Relaxed structures from a DFT study of interstitial H in amorphous In-Ga-Zn oxide (In:Ga:Zn = 10:1:1)

They can include metastable forms and reference structures, such as a clean host or a free molecule. Learned potentials proposed many of the starting structures, and made any amorphous part.

A periodic cell (Ga6HIn60O105Zn6, charge +1), relaxed in r2SCAN:
178
Lattice="13.3438 0 0 0 13.3438 0 0 0 13.3438" pbc="T T T"
O 1.173 7.717 0.012
O 5.99 0.924 0.224
O 3.261 1.666 0.186
In 8.238 7.05 0.183
In 11.879 1.51 0.302
O 0.351 2.654 0.314
O 4.183 5.93 0.301
O 6.494 9.129 0.39
O 9.296 8.998 0.537
Ga 11.158 9.283 0.487
In 3.384 3.88 0.573
O 6.92 5.452 0.56
O 8.085 12.126 0.693
O 1.19 10.639 0.798
O 4.111 11.782 0.755
H 0.079 6.141 0.93
O 11.464 11.108 0.871
O 12.895 5.315 1.01
In 6.632 2.951 1.167
O 10.796 3.024 1.293
Ga 1.745 8.914 1.267
In 5.212 10.224 1.627
O 11.775 8.065 1.692
O 3.531 8.962 1.671
In 9.948 12.489 1.695
In 4.765 0.17 1.824
In 10.988 6.1 1.762
Zn 0.363 3.59 1.935
In 5.335 5.836 2.031
O 11.976 0.182 2.115
O 4.995 3.761 2.142
In 13.232 11.724 2.061
O 2.167 4.252 2.33
O 8.974 6.902 2.268
In 9.163 8.9 2.836
O 6.295 1.313 2.886
O 1.313 8.149 2.923
O 5.872 11.889 2.926
O 9.163 0.542 3.029
O 3.237 0.969 3.013
In 9.738 2.553 3.003
O 7.895 3.575 3.017
O 9.348 10.943 3.026
O 10.487 4.808 3.366
O 3.835 6.455 3.381
In 1.733 6.045 3.524
O 12.529 10.401 3.541
O 6.602 6.222 3.629
O 5.45 9.102 3.633
O 0.227 2.759 3.652
O 12.998 6.109 3.786
In 12.694 8.293 3.762
In 3.295 8.732 3.779
O 0.722 12.706 3.773
In 2.579 2.834 3.925
In 8.524 5.449 3.885
In 7.452 13.087 3.883
In 12.486 0.835 4.148
O 3.196 10.801 4.172
O 10.664 8.368 4.288
In 6.325 2.809 4.366
Zn 10.65 10.846 4.416
In 12.214 4.232 4.47
Ga 6.452 7.83 4.501
In 2.748 12.923 4.463
O 11.008 2.38 4.684
O 8.03 8.716 4.689
In 5.304 10.944 4.78
O 4.441 3.525 4.876
O 2.032 4.75 5.248
O 11.57 12.403 5.18
O 2.704 7.455 5.34
In 4.059 5.715 5.407
In 0.076 11.237 5.378
O 7.188 1.153 5.572
O 7.127 11.739 5.59
O 2.556 1.608 5.655
O 0.216 9.094 5.718
O 8.907 6.291 5.789
Ga 9.517 8.196 5.766
O 4.454 12.666 5.763
O 7.462 3.915 5.869
O 5.7 7.106 6.016
O 12.994 1.171 6.199
O 9.878 10.245 6.166
O 1.718 12.232 6.286
O 12.326 4.478 6.513
O 4.663 9.89 6.515
Zn 0.847 5.149 6.783
In 3.889 2.82 6.863
In 8.333 2.239 7.011
In 11.423 2.172 6.968
In 6.942 5.615 6.99
In 1.876 8.255 6.988
In 5.994 13.273 7.049
O 9.879 0.693 7.176
In 1.336 0.787 7.202
O 4.689 4.802 7.219
O 10.558 7.701 7.219
In 8.068 10.648 7.2
In 3.358 11.325 7.236
In 10.765 12.154 7.165
In 10.46 5.572 7.326
In 12.248 8.795 7.397
O 12.522 11.006 7.428
O 0.26 7.068 7.588
O 5.529 1.879 7.683
O 10.021 3.503 7.709
In 5.41 8.502 7.835
O 7.548 8.788 7.918
O 1.967 10.011 8.228
O 3.439 7.682 8.285
O 2.604 1.981 8.386
O 7.026 12.023 8.425
O 1.916 5.038 8.466
O 8.535 5.653 8.486
O 4.366 12.569 8.545
O 6.083 6.663 8.711
O 9.673 11.135 8.739
O 12.18 1.829 9.01
O 7.826 2.556 8.996
In 4.054 5.82 9.033
O 1.198 12.946 9.028
O 11.546 5.559 9.136
In 0.308 10.994 9.291
In 0.264 6.09 9.495
O 12.457 9.127 9.495
In 5.783 2.721 9.608
Ga 8.344 4.195 9.642
In 7.882 7.428 9.572
O 4.888 9.634 9.629
In 3.096 0.285 9.877
In 2.119 3.414 9.933
In 11.468 3.556 9.869
O 4.097 3.97 9.99
In 2.905 9.066 9.993
Zn 8.568 12.118 9.968
In 10.557 9.745 10.2
In 5.646 11.702 10.157
O 0.189 4.065 10.321
O 12.112 12.123 10.268
In 13.167 0.628 10.373
O 6.767 4.365 10.541
O 1.645 7.396 10.524
O 9.681 7.892 10.451
O 4.813 1.242 10.674
O 9.719 4.447 10.812
Zn 10.73 6.345 10.919
O 1.688 1.556 10.954
O 4.462 6.73 11.013
O 7.325 13.087 10.969
O 1.331 10.236 11.053
O 6.874 10.268 11.173
O 3.733 12.07 11.154
O 12.595 6.42 11.506
O 9.627 11.098 11.527
In 0.123 8.446 11.605
O 7.159 7.206 11.651
In 5.576 8.681 11.675
O 11.599 3.03 11.987
In 5.775 5.371 12.046
O 3.56 9.058 12.136
O 11.775 9.5 12.126
In 11.478 11.96 12.236
In 2.78 6.772 12.329
Ga 4.749 1.651 12.417
In 13.304 4.44 12.381
O 2.069 4.699 12.377
O 13.153 0.134 12.518
In 2.776 11.006 12.641
In 7.989 0.448 12.773
O 5.196 3.425 12.752
Zn 1.508 1.294 12.89
In 9.783 3.776 12.863
In 8.039 10.446 12.859
O 10.263 0.216 13.08
O 8.223 2.494 13.247
O 10.009 5.849 13.214

A periodic cell (Ga6HIn60O105Zn6, charge +1), relaxed in HSE06:
178
Lattice="13.3438 0 0 0 13.3438 0 0 0 13.3438" pbc="T T T"
O 1.189 7.756 0.006
O 5.964 0.94 0.24
O 3.233 1.729 0.169
In 8.254 7.058 0.163
In 11.865 1.515 0.305
O 0.317 2.666 0.319
O 4.192 5.951 0.318
O 6.482 9.172 0.386
O 6.919 5.506 0.549
O 9.289 8.995 0.511
Ga 11.151 9.293 0.472
In 3.396 3.911 0.583
O 8.094 12.136 0.678
O 1.216 10.664 0.813
O 11.475 11.117 0.843
O 4.125 11.782 0.763
H 0.077 6.146 0.949
O 12.892 5.329 1.021
In 6.623 2.93 1.183
O 10.742 2.984 1.288
Ga 1.754 8.932 1.278
In 5.213 10.231 1.642
In 10.986 6.108 1.738
O 11.745 8.077 1.696
O 3.536 8.979 1.694
In 9.945 12.488 1.691
In 4.784 0.153 1.842
Zn 0.396 3.591 1.937
In 5.344 5.845 2.035
O 11.977 0.172 2.12
O 5.018 3.781 2.136
In 13.228 11.721 2.068
O 8.992 6.909 2.251
O 2.191 4.242 2.354
In 9.203 8.884 2.827
O 6.296 1.325 2.907
O 1.327 8.142 2.923
O 5.878 11.894 2.943
O 9.144 0.516 3.038
O 3.256 0.946 3.019
In 9.732 2.523 3.011
O 7.912 3.57 3.047
O 9.41 10.908 2.986
O 10.508 4.823 3.34
O 3.846 6.45 3.4
In 1.752 6.039 3.534
O 12.566 10.389 3.542
O 6.632 6.238 3.599
O 0.229 2.766 3.654
O 5.456 9.107 3.653
O 13.032 6.11 3.804
In 12.714 8.284 3.764
In 3.305 8.732 3.786
O 0.724 12.705 3.776
In 2.596 2.818 3.925
In 8.547 5.462 3.852
In 7.435 13.106 3.914
In 12.5 0.833 4.153
O 3.217 10.796 4.18
O 10.691 8.39 4.294
In 6.335 2.817 4.386
Zn 10.663 10.827 4.42
In 12.208 4.229 4.454
Ga 6.466 7.825 4.495
In 2.752 12.903 4.457
O 11.018 2.367 4.659
O 8.057 8.686 4.665
In 5.308 10.942 4.795
O 4.446 3.512 4.874
O 11.589 12.388 5.189
O 2.049 4.764 5.254
In 4.052 5.718 5.42
O 2.729 7.479 5.356
In 0.076 11.224 5.382
O 7.177 1.152 5.599
O 2.561 1.599 5.64
O 7.123 11.737 5.594
Ga 9.533 8.175 5.748
O 0.214 9.087 5.731
O 8.922 6.267 5.766
O 4.45 12.654 5.778
O 7.423 3.896 5.909
O 5.719 7.088 6.006
O 13.001 1.197 6.203
O 9.853 10.253 6.171
O 1.723 12.212 6.277
O 12.31 4.506 6.481
O 4.679 9.897 6.536
In 3.889 2.813 6.849
Zn 0.828 5.155 6.768
In 11.412 2.144 6.979
In 8.334 2.235 7.019
In 6.947 5.612 6.983
In 1.877 8.247 6.998
In 5.975 13.269 7.064
O 9.884 0.671 7.175
In 1.343 0.762 7.174
O 4.657 4.797 7.217
O 10.579 7.678 7.188
In 8.057 10.647 7.213
In 3.357 11.314 7.237
In 10.755 12.124 7.156
In 10.464 5.551 7.316
In 12.252 8.784 7.403
O 12.516 10.994 7.429
O 10.009 3.488 7.643
O 0.268 7.082 7.615
O 5.487 1.855 7.706
In 5.399 8.492 7.84
O 7.521 8.802 7.935
O 1.978 9.999 8.227
O 2.591 1.96 8.35
O 3.439 7.666 8.294
O 7.009 12.021 8.425
O 1.884 5.03 8.457
O 8.532 5.649 8.48
O 4.35 12.548 8.557
O 6.084 6.654 8.694
O 9.666 11.129 8.743
O 12.151 1.837 9.036
O 7.796 2.576 8.981
In 4.063 5.812 9.04
O 1.196 12.936 9.012
O 11.558 5.522 9.123
In 0.311 10.981 9.288
In 0.274 6.083 9.504
O 12.446 9.139 9.487
In 5.759 2.725 9.607
Ga 8.32 4.201 9.646
In 7.876 7.429 9.555
O 4.885 9.613 9.642
In 3.096 0.276 9.877
In 2.095 3.386 9.855
In 11.485 3.558 9.91
O 4.057 3.958 9.961
In 2.906 9.053 9.999
Zn 8.559 12.112 9.977
In 10.561 9.746 10.207
In 5.634 11.69 10.157
In 13.165 0.609 10.348
O 12.13 12.106 10.279
O 0.208 4.065 10.351
O 9.683 7.892 10.402
O 6.737 4.372 10.534
O 1.649 7.393 10.535
O 4.786 1.268 10.688
O 9.705 4.427 10.802
O 1.678 1.548 10.912
Zn 10.736 6.347 10.871
O 4.461 6.714 11.026
O 1.344 10.225 11.041
O 7.322 13.092 10.979
O 6.859 10.291 11.186
O 3.736 12.077 11.163
O 12.595 6.424 11.487
O 9.633 11.09 11.529
O 7.164 7.236 11.635
In 0.133 8.449 11.605
In 5.582 8.695 11.682
O 11.591 3.077 12.013
In 5.784 5.386 12.058
O 3.575 9.063 12.137
O 11.777 9.47 12.117
In 11.461 11.989 12.229
In 2.786 6.779 12.345
Ga 4.729 1.683 12.429
In 13.306 4.462 12.396
O 13.115 0.175 12.485
O 2.044 4.752 12.47
In 2.8 11 12.645
In 7.968 0.454 12.775
O 5.201 3.448 12.763
Zn 1.486 1.354 12.852
In 9.764 3.771 12.864
In 8.032 10.457 12.86
O 10.254 0.222 13.087
O 8.196 2.498 13.245
O 9.994 5.83 13.217

A periodic cell (Ga6HIn60O105Zn6, charge -1), relaxed in r2SCAN:
178
Lattice="13.3438 0 0 0 13.3438 0 0 0 13.3438" pbc="T T T"
In 8.293 6.998 0.142
O 6.012 0.925 0.221
O 3.313 1.622 0.201
In 11.904 1.491 0.295
O 4.158 5.925 0.276
O 0.389 2.582 0.354
O 6.452 9.183 0.354
O 6.913 5.46 0.523
O 9.276 8.957 0.467
Ga 11.144 9.271 0.467
In 3.368 3.864 0.567
O 4.083 11.808 0.743
O 8.092 12.126 0.678
O 1.189 10.669 0.784
O 11.463 11.093 0.855
O 12.832 5.119 1.07
In 6.647 2.965 1.154
Ga 1.727 8.935 1.244
O 10.704 2.906 1.268
In 5.191 10.253 1.616
In 11.106 6.008 1.733
O 3.513 8.988 1.651
In 9.953 12.485 1.697
In 4.726 0.205 1.801
O 11.64 8.095 1.765
Zn 0.204 3.577 1.984
In 5.329 5.856 1.994
O 11.961 0.162 2.12
O 5.003 3.781 2.117
In 13.22 11.721 2.059
O 9.037 6.825 2.236
O 2.127 4.185 2.286
In 9.259 8.812 2.789
O 6.261 1.331 2.878
O 1.297 8.131 2.882
O 9.392 10.862 2.928
O 5.851 11.916 2.906
O 9.14 0.541 3.021
O 3.207 0.971 3.024
O 7.887 3.576 2.999
In 9.755 2.565 3.052
O 3.789 6.455 3.316
O 10.482 4.731 3.37
In 1.683 6.001 3.376
O 12.585 10.362 3.52
O 6.607 6.251 3.574
O 5.419 9.115 3.61
O 0.191 2.734 3.706
O 12.992 6.095 3.819
In 12.693 8.26 3.787
In 3.269 8.73 3.753
O 0.703 12.71 3.777
In 2.52 2.83 3.916
In 8.544 5.457 3.894
In 7.419 13.126 3.871
In 12.455 0.82 4.181
O 3.183 10.805 4.164
In 6.323 2.837 4.353
O 10.669 8.42 4.387
Zn 10.625 10.754 4.374
Ga 6.471 7.855 4.46
In 2.72 12.922 4.468
O 8.016 8.799 4.587
In 12.184 4.266 4.67
O 10.992 2.344 4.754
In 5.292 10.963 4.754
O 4.433 3.5 4.861
O 11.492 12.328 5.071
O 2.087 4.757 5.162
In 4.045 5.74 5.34
O 2.729 7.49 5.338
In 0.049 11.246 5.372
O 7.2 1.199 5.567
O 7.099 11.793 5.579
O 2.49 1.634 5.671
O 0.19 9.083 5.723
O 4.441 12.7 5.736
O 7.501 3.956 5.825
H 11.22 5.605 5.761
O 8.673 6.453 5.776
Ga 9.417 8.288 5.801
O 5.663 7.145 5.962
O 9.789 10.309 6.146
O 12.851 0.738 6.323
O 1.714 12.231 6.289
O 4.713 9.957 6.519
O 12.88 3.769 6.593
Zn 1.099 4.776 6.849
In 8.431 2.282 6.949
In 3.858 2.836 6.854
In 6.92 5.658 6.937
In 11.524 2.135 7.035
In 1.822 8.206 6.98
In 5.983 13.31 7.019
In 10.774 12.185 7.093
O 9.892 0.71 7.202
In 1.296 0.814 7.218
O 4.667 4.829 7.175
In 8.036 10.711 7.218
In 3.346 11.33 7.223
In 10.375 5.663 7.33
O 10.383 7.848 7.337
In 12.193 8.768 7.382
O 12.488 10.989 7.396
O 0.197 7.082 7.609
O 5.472 1.885 7.678
O 10.088 3.524 7.695
In 5.39 8.513 7.798
O 7.518 8.832 7.905
O 1.956 10.002 8.199
O 3.434 7.693 8.259
O 2.554 2.038 8.406
O 7.014 12.088 8.423
O 1.974 5.061 8.535
O 8.512 5.662 8.47
O 4.355 12.583 8.525
O 6.081 6.68 8.676
O 9.672 11.174 8.722
O 7.818 2.583 8.914
In 4.063 5.832 9.012
O 1.212 12.948 9.041
O 12.192 1.807 9.086
O 11.529 5.567 9.102
In 0.297 11 9.246
In 0.243 6.096 9.472
In 7.879 7.455 9.542
O 12.444 9.149 9.484
In 5.8 2.732 9.58
Ga 8.366 4.189 9.611
O 4.885 9.652 9.598
In 3.106 0.311 9.857
In 11.506 3.573 9.873
O 4.133 3.985 9.983
In 2.902 9.076 9.965
Zn 8.59 12.153 9.965
In 2.14 3.455 10.068
In 5.646 11.716 10.137
In 10.538 9.752 10.163
O 12.12 12.115 10.261
In 13.193 0.609 10.414
O 0.191 4.113 10.379
O 6.795 4.359 10.53
O 1.651 7.402 10.488
O 9.668 7.896 10.453
O 4.834 1.254 10.655
O 9.731 4.426 10.789
Zn 10.72 6.342 10.933
O 1.72 1.548 10.991
O 4.463 6.738 10.994
O 1.335 10.261 11.017
O 7.338 13.107 10.965
O 6.888 10.278 11.134
O 3.75 12.1 11.148
O 12.588 6.465 11.475
O 9.624 11.097 11.509
O 7.156 7.211 11.627
In 0.118 8.47 11.555
In 5.583 8.698 11.658
O 11.621 3.011 11.991
In 5.767 5.367 12.013
O 3.576 9.088 12.096
O 11.766 9.504 12.112
In 11.486 11.934 12.226
O 2.1 4.655 12.3
In 2.767 6.774 12.298
Ga 4.782 1.644 12.403
O 13.175 0.079 12.53
In 13.294 4.513 12.481
In 2.768 11.017 12.613
O 5.181 3.428 12.736
In 8.015 0.454 12.771
In 9.807 3.744 12.847
In 8.035 10.444 12.844
Zn 1.537 1.265 12.929
O 10.275 0.198 13.062
O 8.181 2.52 13.159
O 10.042 5.826 13.156
O 1.212 7.811 13.266

A periodic cell (Ga6HIn60O105Zn6, charge -1), relaxed in HSE06:
178
Lattice="13.3438 0 0 0 13.3438 0 0 0 13.3438" pbc="T T T"
In 8.299 7.016 0.123
O 5.987 0.94 0.238
O 3.287 1.678 0.185
In 11.891 1.5 0.294
O 4.157 5.944 0.29
O 0.357 2.591 0.355
O 9.27 8.964 0.446
O 6.444 9.225 0.354
O 6.903 5.526 0.51
Ga 11.138 9.285 0.457
In 3.375 3.892 0.569
O 8.104 12.143 0.667
O 1.213 10.683 0.8
O 11.476 11.105 0.829
O 4.096 11.806 0.751
O 12.812 5.122 1.071
In 6.632 2.937 1.182
O 10.665 2.881 1.26
Ga 1.737 8.941 1.255
In 5.188 10.256 1.634
In 11.096 6.02 1.702
O 3.517 8.999 1.676
In 9.955 12.492 1.694
In 4.745 0.187 1.82
O 11.623 8.103 1.758
Zn 0.23 3.59 1.981
In 5.329 5.862 1.995
O 11.965 0.152 2.123
O 5.012 3.799 2.101
In 13.217 11.713 2.066
O 9.051 6.841 2.215
O 2.146 4.185 2.305
In 9.292 8.809 2.779
O 6.264 1.341 2.903
O 1.309 8.12 2.885
O 9.447 10.845 2.898
O 5.858 11.919 2.924
O 9.125 0.526 3.028
O 3.227 0.946 3.029
O 7.896 3.574 3.034
In 9.75 2.551 3.05
O 10.492 4.745 3.341
O 3.798 6.45 3.338
In 1.701 5.993 3.399
O 6.63 6.269 3.537
O 12.615 10.351 3.521
O 5.425 9.118 3.63
O 0.202 2.738 3.703
In 12.709 8.253 3.79
In 3.278 8.725 3.765
O 0.707 12.703 3.777
In 2.539 2.816 3.913
In 8.561 5.478 3.85
O 13.025 6.097 3.856
In 7.412 13.137 3.898
In 12.475 0.823 4.178
O 3.205 10.798 4.167
In 6.345 2.832 4.392
O 10.69 8.437 4.379
Zn 10.633 10.75 4.383
Ga 6.487 7.85 4.452
In 2.726 12.899 4.46
In 12.173 4.261 4.647
O 8.039 8.781 4.562
O 11.005 2.338 4.718
In 5.296 10.958 4.769
O 4.449 3.482 4.857
O 11.516 12.317 5.09
O 2.111 4.75 5.167
In 4.043 5.742 5.354
O 2.744 7.505 5.356
In 0.048 11.235 5.376
O 7.201 1.187 5.598
O 7.095 11.785 5.585
O 2.506 1.624 5.658
H 11.167 5.591 5.736
O 8.661 6.439 5.741
O 0.183 9.08 5.735
Ga 9.432 8.267 5.775
O 4.437 12.683 5.752
O 7.471 3.924 5.885
O 5.678 7.128 5.949
O 9.77 10.314 6.151
O 12.877 0.784 6.305
O 1.721 12.207 6.278
O 4.721 9.956 6.536
O 12.843 3.794 6.573
In 3.869 2.825 6.838
Zn 1.089 4.754 6.831
In 6.935 5.658 6.924
In 11.533 2.138 7.038
In 8.437 2.267 6.978
In 1.818 8.2 6.991
In 5.969 13.3 7.031
In 10.764 12.164 7.092
O 9.916 0.701 7.194
In 1.318 0.782 7.192
O 4.634 4.821 7.17
In 8.029 10.703 7.231
In 3.346 11.316 7.226
In 10.389 5.635 7.332
O 10.402 7.823 7.296
In 12.191 8.769 7.392
O 12.486 10.989 7.401
O 0.198 7.114 7.649
O 5.442 1.858 7.7
O 10.08 3.506 7.676
In 5.379 8.5 7.802
O 7.494 8.841 7.924
O 1.966 9.991 8.202
O 3.432 7.678 8.267
O 2.542 2.023 8.372
O 6.997 12.079 8.424
O 1.946 5.057 8.525
O 8.517 5.66 8.462
O 4.338 12.562 8.538
O 6.082 6.667 8.653
O 9.664 11.168 8.728
O 7.794 2.589 8.92
In 4.066 5.822 9.012
O 1.215 12.937 9.028
O 12.18 1.82 9.101
O 11.541 5.537 9.097
In 0.301 10.989 9.248
In 0.25 6.091 9.482
In 7.872 7.45 9.526
O 12.43 9.167 9.481
In 5.779 2.733 9.582
Ga 8.345 4.193 9.611
O 4.883 9.63 9.61
In 3.107 0.302 9.86
In 11.513 3.572 9.906
In 2.117 3.429 9.997
O 4.097 3.97 9.953
In 2.904 9.062 9.971
Zn 8.58 12.146 9.977
In 5.633 11.704 10.136
In 10.539 9.754 10.177
O 12.136 12.103 10.27
In 13.192 0.595 10.386
O 0.204 4.114 10.4
O 9.668 7.896 10.407
O 6.767 4.372 10.516
O 1.652 7.402 10.499
O 4.811 1.275 10.67
O 9.716 4.409 10.781
Zn 10.723 6.345 10.898
O 1.712 1.543 10.953
O 4.46 6.718 11.001
O 1.348 10.248 11.009
O 7.34 13.117 10.976
O 6.87 10.309 11.153
O 3.751 12.103 11.156
O 12.588 6.47 11.461
O 9.629 11.092 11.514
O 7.157 7.247 11.607
In 0.126 8.471 11.559
In 5.589 8.714 11.664
O 11.607 3.049 12.009
In 5.774 5.38 12.022
O 3.592 9.093 12.094
O 11.769 9.481 12.107
In 11.473 11.963 12.22
In 2.767 6.768 12.303
Ga 4.765 1.675 12.415
O 2.081 4.69 12.359
O 13.14 0.118 12.496
In 13.294 4.528 12.492
In 2.791 11.007 12.618
O 5.189 3.45 12.741
In 7.999 0.466 12.774
In 9.789 3.743 12.848
In 8.027 10.463 12.85
Zn 1.519 1.32 12.894
O 10.268 0.207 13.066
O 8.162 2.524 13.182
O 10.018 5.816 13.153
O 1.234 7.839 13.259

A periodic cell (Ga6HIn60O105Zn6, charge +1), relaxed in r2SCAN:
178
Lattice="13.3438 0 0 0 13.3438 0 0 0 13.3438" pbc="T T T"
O 1.133 7.749 0.058
O 5.996 0.928 0.215
O 3.293 1.665 0.199
In 8.298 7.027 0.151
In 11.898 1.511 0.311
O 4.204 5.964 0.294
O 0.378 2.621 0.354
O 6.466 9.168 0.373
O 6.953 5.456 0.545
H 0.528 7.092 0.476
O 9.299 9 0.504
Ga 11.162 9.306 0.477
In 3.395 3.894 0.589
O 4.085 11.794 0.749
O 8.076 12.131 0.685
O 1.178 10.659 0.777
O 11.463 11.128 0.861
O 12.952 5.29 1.046
In 6.649 2.957 1.165
O 10.741 2.976 1.279
Ga 1.763 9.012 1.345
In 5.214 10.258 1.627
In 11.125 6.062 1.681
O 11.818 8.091 1.66
O 3.543 8.969 1.672
In 9.937 12.497 1.69
In 4.744 0.201 1.802
Zn 0.3 3.675 1.939
In 5.36 5.86 2.016
O 11.961 0.189 2.124
O 5.023 3.79 2.138
In 13.21 11.748 2.057
O 9.071 6.884 2.211
O 2.18 4.232 2.334
In 9.196 8.876 2.807
O 6.285 1.336 2.873
O 1.324 8.147 2.918
O 5.848 11.915 2.92
O 9.152 0.538 3.037
O 3.227 0.967 3.015
In 9.74 2.551 3.02
O 7.906 3.588 3.019
O 9.371 10.917 2.993
O 10.528 4.803 3.33
O 3.84 6.461 3.37
In 1.726 6.021 3.483
O 12.556 10.395 3.527
O 0.223 2.766 3.649
O 6.657 6.26 3.576
O 5.465 9.112 3.626
In 8.581 5.478 3.825
In 12.703 8.287 3.762
In 3.327 8.708 3.795
O 0.72 12.715 3.766
In 2.544 2.823 3.921
O 13.021 6.137 3.868
In 7.429 13.108 3.875
In 12.484 0.848 4.151
O 3.193 10.787 4.158
O 10.68 8.387 4.287
In 6.319 2.834 4.356
Zn 10.65 10.828 4.402
In 12.217 4.242 4.474
Ga 6.472 7.836 4.487
In 2.745 12.916 4.458
O 11.007 2.384 4.699
O 8.054 8.712 4.662
In 5.301 10.948 4.775
O 4.425 3.523 4.863
O 2.025 4.752 5.244
O 11.564 12.392 5.155
O 2.714 7.45 5.349
In 4.047 5.705 5.396
In 0.077 11.24 5.363
O 7.175 1.157 5.564
O 7.124 11.74 5.575
O 2.543 1.604 5.654
O 0.223 9.097 5.717
O 8.921 6.284 5.762
Ga 9.526 8.191 5.754
O 4.448 12.663 5.758
O 7.443 3.904 5.88
O 5.707 7.098 5.989
O 12.972 1.137 6.213
O 9.88 10.242 6.161
O 1.715 12.231 6.284
O 12.329 4.467 6.526
O 4.654 9.885 6.508
Zn 0.846 5.159 6.779
In 3.874 2.823 6.851
In 8.338 2.238 6.994
In 11.433 2.195 6.983
In 6.961 5.622 6.966
In 1.874 8.257 6.984
In 5.989 13.281 7.041
In 10.766 12.166 7.139
O 9.889 0.705 7.185
In 1.329 0.793 7.203
O 4.674 4.801 7.21
O 10.56 7.698 7.214
In 8.069 10.65 7.184
In 3.356 11.328 7.231
In 10.471 5.57 7.339
In 12.245 8.802 7.382
O 12.517 11.01 7.41
O 0.259 7.083 7.613
O 5.503 1.876 7.68
O 10.006 3.509 7.702
In 5.41 8.5 7.825
O 7.546 8.793 7.91
O 1.962 10.016 8.226
O 3.435 7.683 8.289
O 2.592 1.994 8.388
O 7.027 12.027 8.409
O 1.898 5.037 8.477
O 8.543 5.657 8.477
O 4.369 12.569 8.539
O 6.088 6.662 8.684
O 9.671 11.151 8.72
O 12.235 1.869 9.012
O 7.817 2.541 8.979
In 4.066 5.815 9.016
O 1.208 12.961 9.03
O 11.554 5.556 9.157
In 0.302 11.031 9.26
In 0.266 6.083 9.512
O 12.443 9.161 9.485
In 5.779 2.732 9.59
Ga 8.36 4.177 9.613
In 7.882 7.424 9.565
O 4.887 9.631 9.631
In 3.109 0.297 9.868
In 2.111 3.42 9.949
In 11.505 3.564 9.914
Zn 8.569 12.148 9.942
O 4.09 3.979 9.994
In 2.908 9.078 9.981
In 5.656 11.702 10.145
In 10.521 9.763 10.182
O 12.109 12.15 10.247
In 13.18 0.642 10.389
O 0.206 4.103 10.414
O 9.687 7.894 10.437
O 6.773 4.379 10.503
O 1.655 7.412 10.553
O 4.819 1.252 10.669
O 9.72 4.416 10.799
O 1.708 1.556 10.968
Zn 10.72 6.34 10.967
O 4.501 6.737 10.991
O 1.324 10.251 11.034
O 7.317 13.087 10.958
O 3.736 12.058 11.131
O 6.874 10.259 11.157
O 12.604 6.501 11.506
In 0.064 8.509 11.463
O 9.613 11.123 11.508
O 7.173 7.215 11.648
In 5.572 8.685 11.684
O 11.614 3.02 12.006
In 5.81 5.373 12.035
O 3.517 9.024 12.149
O 11.764 9.55 12.11
In 11.469 11.977 12.219
In 2.823 6.756 12.285
Ga 4.764 1.671 12.409
O 2.091 4.73 12.399
O 13.159 0.118 12.519
In 13.307 4.482 12.483
In 2.777 11.018 12.621
O 5.197 3.446 12.749
In 7.992 0.451 12.76
In 8.033 10.454 12.846
Zn 1.528 1.305 12.908
In 9.787 3.756 12.853
O 10.26 0.223 13.076
O 10.056 5.847 13.134
O 8.194 2.505 13.194
